Relaxed surfaces of CrZr2VN4 (Imma)

Miller indices refer to the conventional cell with roughly a = 6.2 Å, b = 6.2 Å, c = 8.8 Å. A slab's termination, or an adsorbate's site, needn't be the most stable one. Unless it was free, the lattice is the bulk crystal's, which may come from another functional.

A (001) slab (6 Cr, 24 N, 6 V and 12 Zr atoms, net moment 16.2 μB), relaxed in r2SCAN with the first 16 atoms held:
48
Lattice="6.2107 0 0 0 6.2162 0 0 0 26.0977" pbc="T T F"
Zr 0.054 0 11.94
Cr 3.159 0 11.94
Zr 0.054 3.108 11.94
Cr 3.159 3.108 11.94
N 1.707 4.662 11.899
N 4.63 4.662 11.915
N 1.688 1.554 11.965
N 4.612 1.554 11.981
N 3.191 0.04 14.081
V 1.633 1.554 14.14
V 4.739 1.554 14.14
N 3.191 3.068 14.081
Zr 1.633 4.662 14.14
Zr 4.739 4.662 14.14
N 0.076 0.04 14.199
N 0.076 3.068 14.199
N 4.692 4.662 7.436
N 1.559 1.554 7.463
N 4.655 1.554 7.488
Zr 3.111 3.144 7.526
Cr 6.197 3.132 7.499
N 1.518 4.662 7.508
Zr 3.111 6.181 7.526
Cr 6.197 6.192 7.499
Zr 1.537 1.554 9.681
Zr 4.708 1.554 9.729
N 0.019 3.133 9.742
N 3.128 3.146 9.679
V 4.728 4.662 9.667
N 0.019 6.191 9.742
N 3.128 6.178 9.679
V 1.512 4.662 9.782
Cr 0.112 3.121 16.319
Zr 3.197 3.129 16.339
N 4.866 4.662 16.34
Cr 0.112 6.203 16.319
Zr 3.197 6.196 16.339
N 1.567 1.554 16.385
N 4.836 1.554 16.398
N 1.51 4.662 16.403
V 1.756 4.662 18.382
V 4.854 4.662 18.379
Zr 1.621 1.554 18.529
Zr 4.776 1.554 18.508
N 0.139 3.139 18.534
N 0.139 6.185 18.534
N 3.238 3.116 18.582
N 3.238 6.209 18.582

A (110) slab (6 Cr, 24 N, 6 V and 12 Zr atoms, net moment 16.2 μB), relaxed in r2SCAN with the first 16 atoms held:
48
Lattice="6.1906 0 0 0.0082 6.2443 0 0 0 26.1125" pbc="T T F"
N 3.163 3.088 11.893
N 6.116 3.091 11.941
N 3.145 0.007 11.989
N 6.097 0.01 12.036
Zr 1.535 1.549 11.965
Cr 4.63 1.549 11.965
Zr 1.539 4.671 11.965
V 4.634 4.671 11.965
N 4.667 1.502 14.104
N 4.674 4.742 14.129
Cr 0 0 14.161
V 3.095 0 14.161
N 1.525 1.502 14.193
Zr 0.004 3.122 14.161
Zr 3.099 3.122 14.161
N 1.531 4.743 14.219
N 6.183 3.098 7.493
N 3.039 6.232 7.514
N 6.159 6.222 7.527
Zr 4.592 1.58 7.586
N 3.012 3.106 7.603
Cr 1.493 4.622 7.565
Zr 4.611 4.649 7.553
V 1.435 1.539 7.734
N 1.547 1.629 9.74
N 4.589 1.603 9.737
V 6.181 3.112 9.705
N 4.6 4.606 9.69
Zr 3.039 6.206 9.731
Cr 3.054 3.11 9.792
N 1.538 4.613 9.777
Zr 6.181 6.218 9.771
V 1.604 1.587 16.354
Zr 4.633 1.593 16.365
N 0.104 3.145 16.371
N 3.044 3.154 16.38
Cr 1.588 4.674 16.369
Zr 4.643 4.658 16.368
N 0.084 6.23 16.405
N 3.049 6.228 16.423
V 0.139 3.118 18.403
Zr 0.052 0.013 18.525
Zr 3.091 0.02 18.565
N 1.606 1.605 18.615
N 4.697 1.57 18.586
Cr 3.138 3.147 18.637
N 1.612 4.661 18.552
N 4.706 4.704 18.612
